Relaxed structures: Fm-3m BaF2(111) on C2/c GdNbO4(010)

5 cells of BaF2(111) on 3 of GdNbO4(010), with [1-21] along [102]; the film is strained by +2.4% and −3.3% in the plane and +0.6% along its normal. The learned potential PET-MAD placed the film on the substrate, for up to three pairs of terminations. DFT then relaxed up to 6 Å on each side of the interface, with the rest of the substrate held and the rest of the film rigid, and the same atoms of each slab alone.

The interface (30 Ba, 60 F, 24 Gd, 24 Nb and 96 O atoms), relaxed in r2SCAN+rVV10:
234
Lattice="5.4927 5.3099 0 -9.7922 5.3099 0 0 0 56" pbc="T T F"
O -4.947 4.219 6.855
O 0.148 4.219 6.855
O -6.989 6.413 6.854
O -1.894 6.413 6.854
O 3.201 6.413 6.854
O -4.549 9.529 6.855
Gd -3.622 2.656 7.841
Gd 1.473 2.656 7.841
Gd -3.224 7.966 7.841
Nb -5.971 5.312 7.9
Nb -0.876 5.312 7.9
Nb 4.219 5.312 7.9
O -0.046 1.275 8.72
O -7.194 4.035 8.716
O -2.099 4.035 8.716
O 2.996 4.035 8.716
O -4.743 6.585 8.72
O 0.352 6.585 8.72
O -4.59 3.988 9.532
O 0.505 3.988 9.532
O -7.348 6.632 9.531
O -2.253 6.632 9.531
O 2.842 6.632 9.531
O -4.192 9.298 9.532
Nb -8.519 5.311 10.302
Nb -3.424 5.311 10.302
Nb 1.671 5.312 10.302
Gd -1.073 2.656 10.545
Gd -5.771 7.965 10.545
Gd -0.675 7.966 10.545
O 0.057 0.846 11.421
O -7.301 4.465 11.418
O -2.206 4.465 11.418
O 2.889 4.465 11.418
O -4.641 6.155 11.421
O 0.454 6.156 11.421
O -2.429 1.815 12.295
O -4.816 3.495 12.295
O 0.279 3.495 12.295
O -7.126 7.125 12.295
O -2.031 7.125 12.295
O -4.418 8.805 12.295
Gd -5.971 5.31 13.19
Gd -0.876 5.31 13.19
Gd 4.219 5.31 13.19
Nb -3.622 2.655 13.437
Nb 1.473 2.655 13.437
Nb -3.225 7.965 13.437
O 0.322 1.356 14.258
O -2.472 3.954 14.258
O 2.623 3.954 14.258
O -4.375 6.666 14.258
O 0.72 6.666 14.258
O -2.074 9.264 14.258
O -2.226 1.356 14.962
O -5.019 3.954 14.962
O 0.076 3.954 14.962
O -6.923 6.665 14.962
O -1.828 6.666 14.962
O -4.621 9.264 14.962
Nb -1.075 2.655 15.783
Nb -5.772 7.965 15.783
Nb -0.677 7.965 15.783
Gd -8.518 5.31 16.03
Gd -3.424 5.31 16.03
Gd 1.671 5.31 16.03
O 0.119 1.815 16.925
O -2.268 3.495 16.925
O 2.826 3.495 16.925
O -4.579 7.125 16.925
O 0.517 7.125 16.925
O -1.871 8.805 16.925
O -4.777 4.47 17.802
O 0.318 4.47 17.802
O -7.165 6.15 17.802
O -2.07 6.15 17.802
O 3.025 6.15 17.802
O -4.38 9.78 17.802
Gd -3.622 2.655 18.697
Gd 1.473 2.655 18.697
Gd -3.225 7.965 18.697
Nb -5.971 5.31 18.944
Nb -0.876 5.31 18.944
Nb 4.219 5.31 18.944
O -0.123 1.299 19.765
O -7.122 4.01 19.765
O -2.027 4.011 19.765
O 3.068 4.011 19.765
O -4.82 6.609 19.765
O 0.275 6.609 19.765
O -4.574 4.011 20.469
O 0.521 4.011 20.469
O -7.368 6.609 20.469
O -2.273 6.609 20.469
O 2.822 6.609 20.469
O -4.176 9.321 20.469
Nb -8.518 5.31 21.29
Nb -3.424 5.31 21.29
Nb 1.671 5.31 21.29
Gd -1.075 2.655 21.537
Gd -5.772 7.965 21.537
Gd -0.677 7.965 21.537
O 0.08 0.84 22.432
O -7.325 4.47 22.432
O -2.23 4.47 22.432
O 2.865 4.47 22.432
O -4.617 6.15 22.432
O 0.478 6.15 22.432
O -2.421 1.813 23.335
O -4.811 3.512 23.31
O 0.291 3.494 23.303
O -7.119 7.117 23.341
O -2.024 7.121 23.3
O -4.41 8.821 23.285
Gd -5.963 5.315 24.225
Gd -0.867 5.315 24.192
Gd 4.206 5.304 24.205
Nb -3.222 7.976 24.428
Nb 1.457 2.641 24.464
Nb -3.618 2.682 24.456
O -2.417 3.95 25.241
O -4.381 6.679 25.222
O 0.712 6.681 25.244
O 0.278 1.348 25.263
O 2.654 3.926 25.264
O -2.035 9.254 25.263
O -4.545 9.242 25.934
O 0.148 3.931 25.958
O -4.906 3.986 25.986
O -1.844 6.697 25.989
O -2.26 1.317 26.084
O -7.03 6.678 26.078
Nb -1.032 2.62 26.803
Nb -5.792 7.997 26.775
Nb -0.632 8.02 26.777
Gd -8.592 5.216 27.027
Gd 1.593 5.28 26.998
Gd -3.315 5.382 27.011
O -2.072 3.647 27.887
O 3.155 3.8 27.949
O -4.757 6.963 27.862
O 0.462 7.113 27.919
O 0.06 1.726 27.98
O -1.54 9.086 27.958
F -2.33 6.155 28.921
F 0.879 4.568 28.98
F -4.013 9.873 29.041
F -5.848 5.593 30.025
F -3.062 2.381 30.183
Ba -5.426 3.119 30.409
Ba -1.268 4.167 30.435
Ba -4.089 7.417 30.408
Ba 2.979 5.315 30.466
Ba -8.15 6.316 30.511
F -6.497 8.196 31.321
F -0.652 1.68 31.375
F -3.523 5.007 31.382
F 0.485 5.933 31.401
F -2.342 9.155 31.381
F -5.388 3.141 33.077
F -1.208 4.175 33.134
F 2.961 5.266 33.081
F -8.166 6.331 33.108
F -4.061 7.413 33.108
Ba -0.757 1.739 34.041
Ba -3.579 4.916 33.996
Ba 0.576 5.982 34.014
Ba -6.389 8.106 34.04
Ba -2.236 9.154 34.034
F -3.12 2.444 34.93
F 1.036 3.506 34.93
F -5.938 5.63 34.93
F -1.783 6.692 34.93
F -4.601 9.878 34.93
F -0.73 1.728 36.701
F -3.548 4.914 36.701
F 0.607 5.976 36.701
F -6.367 8.1 36.701
F -2.211 9.162 36.701
Ba -3.088 2.44 37.603
Ba 1.068 3.503 37.603
Ba -5.906 5.627 37.603
Ba -1.75 6.689 37.603
Ba -4.569 9.874 37.603
F -5.444 3.152 38.505
F -1.289 4.214 38.505
F 2.867 5.276 38.505
F -8.263 6.338 38.505
F -4.107 7.4 38.505
F -3.055 2.436 40.276
F 1.101 3.498 40.276
F -5.873 5.622 40.276
F -1.718 6.684 40.276
F -4.536 9.87 40.276
Ba -5.412 3.148 41.178
Ba -1.257 4.211 41.178
Ba 2.899 5.273 41.178
Ba -8.231 6.334 41.178
Ba -4.075 7.396 41.178
F -0.795 1.736 42.08
F -3.614 4.922 42.08
F 0.542 5.984 42.08
F -6.432 8.108 42.08
F -2.276 9.17 42.08
F -5.379 3.144 43.85
F -1.224 4.206 43.85
F 2.932 5.268 43.85
F -8.198 6.33 43.85
F -4.042 7.392 43.85
Ba -0.776 1.732 44.765
Ba -3.594 4.918 44.765
Ba 0.562 5.98 44.765
Ba -6.412 8.104 44.765
Ba -2.257 9.166 44.765
F -3.132 2.446 45.69
F 1.023 3.508 45.69
F -5.951 5.632 45.69
F -1.795 6.694 45.69
F -4.613 9.88 45.69
F -0.745 1.726 47.413
F -3.563 4.912 47.413
F 0.592 5.974 47.413
F -6.382 8.098 47.413
F -2.226 9.159 47.413
Ba -3.104 2.435 48.339
Ba 1.052 3.497 48.339
Ba -5.922 5.621 48.339
Ba -1.766 6.683 48.339
Ba -4.585 9.868 48.339
F -5.449 3.15 49.183
F -1.294 4.212 49.183
F 2.861 5.274 49.183
F -8.268 6.336 49.183
F -4.112 7.398 49.183

The strained slab of Fm-3m BaF2(111) alone (30 Ba and 60 F atoms), relaxed in r2SCAN+rVV10:
90
Lattice="5.4927 5.3099 0 -9.7922 5.3099 0 0 0 33.6" pbc="T T F"
F -3.047 2.436 7.009
F 1.109 3.497 7.009
F -5.864 5.621 7.009
F -1.711 6.684 7.008
F -4.529 9.869 7.008
Ba -5.399 3.145 7.852
Ba -1.242 4.208 7.853
Ba 2.913 5.27 7.851
Ba -8.216 6.332 7.853
Ba -4.061 7.394 7.854
F -0.779 1.735 8.777
F -3.597 4.92 8.78
F 0.558 5.984 8.776
F -6.416 8.108 8.778
F -2.26 9.169 8.776
F -5.367 3.147 10.5
F -1.208 4.209 10.499
F 2.946 5.272 10.499
F -8.183 6.334 10.499
F -4.026 7.395 10.498
Ba -0.753 1.735 11.425
Ba -3.571 4.921 11.426
Ba 0.585 5.983 11.425
Ba -6.39 8.107 11.426
Ba -2.234 9.169 11.425
F -3.117 2.449 12.339
F 1.038 3.511 12.339
F -5.935 5.635 12.339
F -1.78 6.697 12.339
F -4.598 9.883 12.339
F -0.728 1.733 14.109
F -3.546 4.919 14.109
F 0.61 5.981 14.109
F -6.364 8.105 14.109
F -2.209 9.167 14.109
Ba -3.085 2.446 15.012
Ba 1.071 3.508 15.012
Ba -5.903 5.632 15.012
Ba -1.748 6.694 15.012
Ba -4.566 9.88 15.012
F -5.442 3.157 15.914
F -1.286 4.219 15.914
F 2.869 5.281 15.914
F -8.26 6.343 15.914
F -4.104 7.405 15.914
F -3.052 2.441 17.684
F 1.103 3.503 17.684
F -5.87 5.627 17.684
F -1.715 6.689 17.684
F -4.533 9.875 17.684
Ba -5.41 3.154 18.587
Ba -1.254 4.216 18.587
Ba 2.901 5.278 18.587
Ba -8.228 6.34 18.587
Ba -4.072 7.402 18.587
F -0.792 1.741 19.488
F -3.611 4.927 19.488
F 0.545 5.989 19.488
F -6.429 8.113 19.488
F -2.274 9.175 19.488
F -5.377 3.149 21.259
F -1.221 4.211 21.259
F 2.934 5.273 21.259
F -8.195 6.335 21.259
F -4.04 7.397 21.259
Ba -0.773 1.737 22.173
Ba -3.591 4.923 22.173
Ba 0.564 5.985 22.173
Ba -6.41 8.109 22.173
Ba -2.254 9.171 22.173
F -3.13 2.451 23.098
F 1.026 3.513 23.098
F -5.948 5.637 23.098
F -1.792 6.699 23.098
F -4.611 9.885 23.098
F -0.743 1.731 24.821
F -3.561 4.917 24.821
F 0.595 5.979 24.821
F -6.379 8.103 24.821
F -2.224 9.165 24.821
Ba -3.101 2.44 25.747
Ba 1.054 3.502 25.747
Ba -5.919 5.626 25.747
Ba -1.764 6.688 25.747
Ba -4.582 9.874 25.747
F -5.447 3.155 26.592
F -1.291 4.217 26.592
F 2.864 5.279 26.592
F -8.265 6.341 26.592
F -4.11 7.403 26.592
